Relaxed surfaces of BiAlTe (Pnma)

Miller indices refer to the conventional cell with roughly a = 16.8 Å, b = 4.3 Å, c = 5.3 Å. A slab's termination, or an adsorbate's site, needn't be the most stable one. Unless it was free, the lattice is the bulk crystal's, which may come from another functional.

A (001) slab (8 Al, 8 Bi and 8 Te atoms), relaxed in r2SCAN+rVV10 with the first 12 atoms held:
24
Lattice="4.2211 0 0 0 16.7659 0 0 0 27.2177" pbc="T T F"
Bi 1.055 7.78 11.356
Al 3.166 11.276 11.613
Te 1.055 3.022 11.863
Te 3.166 13.744 12.647
Al 1.055 5.49 12.897
Bi 3.166 8.986 13.154
Bi 3.166 0.603 14.064
Al 1.055 13.873 14.321
Te 3.166 5.361 14.571
Te 1.055 11.405 15.355
Al 3.166 2.893 15.605
Bi 1.055 16.163 15.862
Te 3.166 13.647 7.136
Bi 3.166 0.189 8.582
Al 1.055 13.68 8.681
Te 1.055 11.315 9.964
Bi 1.055 15.862 10.453
Al 3.166 1.987 10.596
Al 3.166 10.37 16.621
Bi 1.055 7.479 16.764
Te 1.055 2.932 17.253
Al 1.055 5.297 18.537
Bi 3.166 8.572 18.636
Te 3.166 5.264 20.081

A (101) slab (8 Al, 8 Bi and 8 Te atoms), relaxed in r2SCAN+rVV10 with the first 12 atoms held:
24
Lattice="4.2211 0 0 0 17.6192 0 0 0 25.8809" pbc="T T F"
Al 1.055 16.334 10.642
Bi 3.166 11.325 11.033
Bi 1.055 1.368 11.404
Te 1.055 5.253 11.638
Al 1.055 7.92 11.863
Te 1.055 14.304 12.384
Te 3.166 8.311 13.497
Al 3.166 14.695 14.017
Te 3.166 17.362 14.243
Bi 3.166 3.628 14.477
Bi 1.055 11.29 14.848
Al 3.166 6.281 15.239
Te 1.055 12.763 7.175
Al 3.166 12.885 8.694
Te 3.166 15.709 9.143
Bi 3.166 1.763 9.256
Bi 1.055 9.645 9.683
Al 3.166 4.096 10.555
Al 1.055 0.9 15.326
Bi 3.166 12.97 16.198
Bi 1.055 3.233 16.625
Te 1.055 6.906 16.737
Al 1.055 9.73 17.187
Te 3.166 9.851 18.706

A (312) slab (20 Al, 20 Bi and 20 Te atoms), relaxed in r2SCAN+rVV10 with the first 14 atoms held:
60
Lattice="10.0306 0 0 0.6276 18.1069 0 0 0 23.7041" pbc="T T F"
Bi 9 12.999 10.142
Bi 2.7 11.162 11.451
Te 8.726 17.566 11.544
Te 1.935 14.97 11.716
Bi 5.134 1.968 11.797
Al 3.532 8.552 11.787
Al 1.376 17.584 11.842
Bi 2.386 3.226 11.907
Al 6.771 5.717 11.862
Al 4.615 14.748 11.917
Te 6.213 8.331 11.988
Te 9.452 5.735 12.16
Bi 5.448 12.138 12.253
Bi 9.178 10.301 13.562
Te 2.828 9.346 6.724
Te 5.202 1.073 7.28
Bi 9.95 12.814 7.269
Te 9.079 16.656 7.537
Bi 9.869 4.957 7.594
Al 3.746 7.119 7.724
Bi 2.854 4.425 7.782
Te 6.365 7.341 7.762
Bi 2.733 13.809 7.759
Al 0.856 10.353 7.933
Al 7.598 0.999 8.196
Al 1.584 16.139 8.257
Bi 6.249 11.956 9.33
Te 1.644 0.327 9.396
Al 6.871 9.224 9.506
Te 5.441 15.808 9.576
Al 4.345 0.356 9.667
Bi 8.897 2.907 9.678
Bi 6.055 4.07 9.774
Al 0.292 6.574 9.756
Al 8.086 15.582 9.812
Te 9.601 9.107 9.871
Te 2.918 6.534 10.224
Te 5.23 16.766 13.481
Te 8.578 14.193 13.833
Bi 1.465 1.123 13.93
Al 10.092 7.718 13.892
Al 7.856 16.727 13.948
Bi 8.654 2.286 14.026
Al 3.175 4.837 14.037
Te 2.707 7.492 14.128
Al 1.277 14.076 14.198
Te 5.876 4.866 14.308
Bi 1.899 11.345 14.374
Al 6.563 7.162 15.447
Al 9.952 4.194 15.508
Al 7.291 12.947 15.771
Bi 4.666 0.769 15.922
Bi 5.415 9.491 15.945
Te 1.783 15.959 15.943
Al 4.402 16.182 15.981
Bi 7.682 0.236 16.11
Te 9.1 6.644 16.167
Te 2.318 4.12 16.424
Bi 8.228 10.486 16.435
Te 5.32 13.954 16.98
